Relaxed structures: P-3m1 MgBr2(0001) on P-4m2 Si3Ge(210) [diamond structure (310)]

11 cells of MgBr2(0001) on 3 of Si3Ge(210), with [5-4-10] along [1-21]; the film is strained by +3.7% and −1.2% in the plane and −0.2% along its normal. The learned potential PET-MAD placed the film on the substrate, for up to three pairs of terminations. DFT then relaxed up to 6 Å on each side of the interface, with the rest of the substrate held and the rest of the film rigid, and the same atoms of each slab alone.

The interface (66 Br, 39 Ge, 18 H, 33 Mg and 117 Si atoms), relaxed in r2SCAN+rVV10:
273
Lattice="5.496 8.6493 0 -10.9919 8.6493 0 0 0 56" pbc="T T F"
H -3.017 3.709 7.309
H -8.513 12.359 7.309
H -3.017 12.359 7.309
H -1.47 5.462 7.741
H -6.966 14.111 7.741
H -1.47 14.111 7.741
H -4.954 6.645 8.196
H 0.542 6.645 8.196
H -4.954 15.294 8.196
H 1.049 2.549 8.28
H -4.447 11.198 8.28
H 1.049 11.198 8.28
H -0.571 0.759 8.391
Si -2.503 4.599 8.379
H -6.067 9.408 8.391
H -0.571 9.408 8.391
Si -7.999 13.249 8.379
Si -2.503 13.249 8.379
H -7.453 8.232 9.081
H -1.957 8.232 9.081
H 3.539 8.232 9.081
Ge 0.106 1.829 9.233
Ge -5.39 10.479 9.233
Ge 0.106 10.479 9.233
Si -4.105 6.06 9.275
Si 1.391 6.06 9.275
Si -4.105 14.709 9.275
Si -1.403 3.449 10.108
Si -6.899 12.098 10.108
Si -1.403 12.098 10.108
Si -8.303 7.753 10.203
Si -2.807 7.753 10.203
Si 2.689 7.753 10.203
Ge -5.496 5.164 10.987
Ge 0 5.164 10.987
Si -9.597 9.532 10.995
Si -4.101 9.532 10.995
Si 1.395 9.532 10.995
Ge -5.496 13.814 10.987
Si -2.747 2.6 11.847
Si -8.243 11.25 11.847
Si -2.747 11.25 11.847
Si -6.894 6.901 11.869
Si -1.398 6.901 11.869
Si 4.098 6.901 11.869
Si -4.085 4.33 12.721
Si 1.411 4.33 12.721
Ge -5.507 8.652 12.716
Ge -0.011 8.652 12.716
Ge 5.485 8.652 12.716
Si -4.085 12.979 12.721
Si -1.411 1.734 13.582
Si -2.744 6.053 13.595
Si 2.751 6.053 13.595
Si -6.907 10.383 13.582
Si -1.411 10.383 13.582
Si -2.744 14.703 13.595
Ge 0 3.46 14.45
Si -9.591 7.784 14.45
Si -4.095 7.784 14.45
Si 1.401 7.784 14.45
Ge -5.496 12.109 14.45
Ge 0 12.109 14.45
Si -1.401 5.19 15.314
Si -8.244 9.514 15.314
Si -2.748 9.514 15.314
Si 2.748 9.514 15.314
Si -6.897 13.839 15.314
Si -1.401 13.839 15.314
Si 1.401 2.595 16.179
Ge -5.496 6.919 16.179
Ge 0 6.919 16.179
Si -4.095 11.244 16.179
Si 1.401 11.244 16.179
Ge -5.496 15.569 16.179
Si -2.748 4.325 17.044
Si 2.748 4.325 17.044
Si -6.897 8.649 17.044
Si -1.401 8.649 17.044
Si 4.095 8.649 17.044
Si -2.748 12.974 17.044
Ge 0 1.73 17.909
Si -4.095 6.054 17.909
Si 1.401 6.054 17.909
Ge -5.496 10.379 17.909
Ge 0 10.379 17.909
Si -4.095 14.704 17.909
Si -1.401 3.46 18.774
Si -8.244 7.784 18.774
Si -2.748 7.784 18.774
Si 2.748 7.784 18.774
Si -6.897 12.109 18.774
Si -1.401 12.109 18.774
Ge -5.496 5.19 19.639
Ge 0 5.19 19.639
Si -9.591 9.514 19.639
Si -4.095 9.514 19.639
Si 1.401 9.514 19.639
Ge -5.496 13.839 19.639
Si -2.748 2.595 20.504
Si -6.897 6.919 20.504
Si -1.401 6.919 20.504
Si 4.095 6.919 20.504
Si -8.244 11.244 20.504
Si -2.748 11.244 20.504
Ge 0 0 21.369
Si -4.095 4.325 21.369
Si 1.401 4.325 21.369
Ge -5.496 8.649 21.369
Ge 0 8.649 21.369
Si -4.095 12.974 21.369
Si -1.401 1.73 22.234
Si -2.748 6.054 22.234
Si 2.748 6.054 22.234
Si -6.897 10.379 22.234
Si -1.401 10.379 22.234
Si -2.748 14.704 22.234
Ge 0 3.46 23.099
Si -9.591 7.784 23.099
Si -4.095 7.784 23.099
Si 1.401 7.784 23.099
Ge -5.496 12.109 23.099
Ge 0 12.109 23.099
Si -1.401 5.19 23.964
Si -8.244 9.514 23.964
Si -2.748 9.514 23.964
Si 2.748 9.514 23.964
Si -6.897 13.839 23.964
Si -1.401 13.839 23.964
Si 1.401 2.595 24.829
Ge -5.496 6.919 24.829
Ge 0 6.919 24.829
Si -4.095 11.244 24.829
Si 1.401 11.244 24.829
Ge -5.496 15.569 24.829
Si -2.782 4.347 25.659
Si 2.708 4.352 25.653
Si -1.394 8.649 25.694
Si -6.886 8.651 25.694
Si 4.103 8.651 25.693
Si -2.782 12.996 25.662
Ge -0.02 1.761 26.578
Si -4.109 6.054 26.587
Si 1.39 6.064 26.586
Ge -5.512 10.412 26.579
Ge -0.017 10.406 26.584
Si -4.107 14.705 26.589
Si -1.455 3.544 27.413
Si -8.157 7.715 27.433
Si -2.671 7.722 27.433
Si 2.84 7.719 27.438
Si -6.948 12.199 27.391
Si -1.462 12.18 27.417
Si -9.483 9.444 28.23
Si -4 9.447 28.245
Si 1.515 9.446 28.248
Ge -5.623 5.38 28.343
Ge -0.134 5.405 28.334
Ge -5.62 14.027 28.342
Si -8.27 11.267 29.109
Si -2.768 2.616 29.151
Si -2.757 11.244 29.165
Si -7.209 6.871 29.463
Si -1.707 6.902 29.462
Si 3.806 6.891 29.467
Si 0.632 3.575 29.595
Ge -5.85 8.845 29.602
Ge -0.344 8.872 29.593
Ge 5.162 8.867 29.592
Si -4.863 12.191 29.618
Si 0.613 12.195 29.622
Si -0.952 2.237 30.612
Si -6.493 10.87 30.597
Si -0.981 10.854 30.68
Br 1.978 3.187 33.506
Br -1.535 4.767 33.498
Br -5.024 6.352 33.474
Br 1.476 7.136 33.482
Br -8.508 7.945 33.502
Br -2.029 8.711 33.533
Br -2.537 12.644 33.519
Br -6.027 14.195 33.496
Br 4.461 9.43 33.634
Br 1.038 11.061 33.551
Br -5.459 10.25 33.658
Mg 0.638 5.041 34.957
Mg -2.85 6.611 34.978
Mg 3.631 7.363 35.041
Mg -6.344 8.161 35.038
Mg 0.159 8.952 34.994
Mg -9.829 9.74 35.033
Mg -6.842 12.119 35.018
Mg -0.344 12.915 34.97
Mg -3.855 14.483 34.977
Mg -2.339 2.681 35.065
Mg -3.317 10.542 35.09
Br -0.164 2.959 36.498
Br -3.682 4.536 36.485
Br 2.801 5.288 36.481
Br -7.171 6.081 36.476
Br -0.672 6.862 36.469
Br -4.157 8.403 36.526
Br 2.299 9.21 36.525
Br -7.678 10.021 36.513
Br -1.144 10.82 36.494
Br -4.673 12.409 36.514
Br -5.159 16.276 36.508
Br -0.946 0.847 39.746
Br -1.445 4.779 39.746
Br -4.943 6.351 39.746
Br 1.552 7.138 39.746
Br -8.44 7.924 39.746
Br -1.945 8.71 39.746
Br -5.442 10.283 39.746
Br 1.053 11.069 39.746
Br -8.94 11.855 39.746
Br -2.445 12.642 39.746
Br -5.942 14.214 39.746
Mg -2.276 2.683 41.23
Mg 0.722 5.042 41.23
Mg -2.775 6.614 41.23
Mg 3.72 7.401 41.23
Mg -6.273 8.187 41.23
Mg 0.222 8.973 41.23
Mg -9.77 9.76 41.23
Mg -3.275 10.546 41.23
Mg -6.772 12.118 41.23
Mg -0.277 12.905 41.23
Mg -3.775 14.477 41.23
Br -0.109 2.945 42.714
Br -3.606 4.518 42.714
Br 2.889 5.304 42.714
Br -7.104 6.091 42.714
Br -0.609 6.877 42.714
Br -4.106 8.45 42.714
Br 2.389 9.236 42.714
Br -7.603 10.022 42.714
Br -1.108 10.808 42.714
Br -4.605 12.381 42.714
Br -5.105 16.312 42.714
Br -0.879 0.846 45.953
Br -1.379 4.778 45.953
Br -4.877 6.35 45.953
Br 1.619 7.136 45.953
Br -8.374 7.923 45.953
Br -1.879 8.709 45.953
Br -5.376 10.282 45.953
Br 1.119 11.068 45.953
Br -8.874 11.854 45.953
Br -2.378 12.641 45.953
Br -5.876 14.213 45.953
Mg -2.207 2.682 47.435
Mg 0.791 5.04 47.435
Mg -2.707 6.613 47.435
Mg 3.789 7.399 47.435
Mg -6.204 8.185 47.435
Mg 0.291 8.972 47.435
Mg -9.701 9.758 47.435
Mg -3.206 10.544 47.435
Mg -6.704 12.117 47.435
Mg -0.208 12.903 47.435
Mg -3.706 14.476 47.435
Br -0.033 2.945 48.926
Br -3.53 4.518 48.926
Br 2.965 5.304 48.926
Br -7.028 6.09 48.926
Br -0.533 6.877 48.926
Br -4.03 8.449 48.926
Br 2.465 9.236 48.926
Br -7.527 10.022 48.926
Br -1.032 10.808 48.926
Br -4.53 12.381 48.926
Br -5.029 16.312 48.926

The strained slab of P-3m1 MgBr2(0001) alone (66 Br and 33 Mg atoms), relaxed in r2SCAN+rVV10:
99
Lattice="5.496 8.6493 0 -10.9919 8.6493 0 0 0 28.8" pbc="T T F"
Br -1.11 0.93 6.711
Br 1.888 3.289 6.708
Br -1.61 4.864 6.712
Br -5.108 6.435 6.708
Br 1.39 7.22 6.71
Br -8.602 8.008 6.709
Br -2.108 8.796 6.709
Br -5.605 10.366 6.71
Br 0.889 11.153 6.709
Br -2.608 12.726 6.709
Br -6.105 14.295 6.712
Mg -2.437 2.771 8.2
Mg 0.562 5.128 8.198
Mg -2.938 6.704 8.198
Mg 3.56 7.487 8.2
Mg -6.433 8.275 8.2
Mg 0.062 9.061 8.198
Mg -9.931 9.847 8.199
Mg -3.435 10.635 8.2
Mg -6.935 12.204 8.199
Mg -0.438 12.993 8.198
Mg -3.933 14.565 8.199
Br -0.263 3.029 9.68
Br -3.76 4.604 9.678
Br 2.735 5.388 9.68
Br -7.257 6.176 9.681
Br -0.764 6.961 9.678
Br -4.26 8.537 9.681
Br 2.237 9.32 9.679
Br -7.758 10.105 9.681
Br -1.261 10.893 9.679
Br -4.761 12.466 9.678
Br -5.258 16.397 9.681
Br -1.027 0.919 12.912
Br 1.97 3.278 12.912
Br -1.527 4.851 12.912
Br -5.024 6.423 12.912
Br 1.471 7.21 12.912
Br -8.522 7.996 12.912
Br -2.027 8.782 12.912
Br -5.524 10.355 12.912
Br 0.971 11.141 12.912
Br -2.526 12.714 12.912
Br -6.024 14.286 12.912
Mg -2.357 2.755 14.396
Mg 0.64 5.114 14.396
Mg -2.857 6.686 14.396
Mg 3.638 7.473 14.396
Mg -6.355 8.259 14.396
Mg 0.141 9.045 14.396
Mg -9.852 9.832 14.396
Mg -3.357 10.618 14.396
Mg -6.854 12.191 14.396
Mg -0.359 12.977 14.396
Mg -3.856 14.55 14.396
Br -0.191 3.018 15.88
Br -3.688 4.59 15.88
Br 2.807 5.376 15.88
Br -7.185 6.163 15.88
Br -0.69 6.949 15.88
Br -4.188 8.522 15.88
Br 2.308 9.308 15.88
Br -7.685 10.094 15.88
Br -1.19 10.88 15.88
Br -4.687 12.453 15.88
Br -5.187 16.384 15.88
Br -0.961 0.918 19.119
Br 2.037 3.277 19.119
Br -1.461 4.85 19.119
Br -4.958 6.422 19.119
Br 1.537 7.209 19.119
Br -8.456 7.995 19.119
Br -1.96 8.781 19.119
Br -5.458 10.354 19.119
Br 1.037 11.14 19.119
Br -2.46 12.713 19.119
Br -5.957 14.285 19.119
Mg -2.289 2.754 20.601
Mg 0.709 5.112 20.601
Mg -2.788 6.685 20.601
Mg 3.707 7.471 20.601
Mg -6.286 8.258 20.601
Mg 0.209 9.044 20.601
Mg -9.783 9.83 20.601
Mg -3.288 10.617 20.601
Mg -6.785 12.189 20.601
Mg -0.29 12.975 20.601
Mg -3.788 14.548 20.601
Br -0.115 3.017 22.092
Br -3.612 4.59 22.092
Br 2.883 5.376 22.092
Br -7.109 6.162 22.092
Br -0.614 6.949 22.092
Br -4.112 8.521 22.092
Br 2.384 9.308 22.092
Br -7.609 10.094 22.092
Br -1.114 10.88 22.092
Br -4.611 12.453 22.092
Br -5.111 16.384 22.092
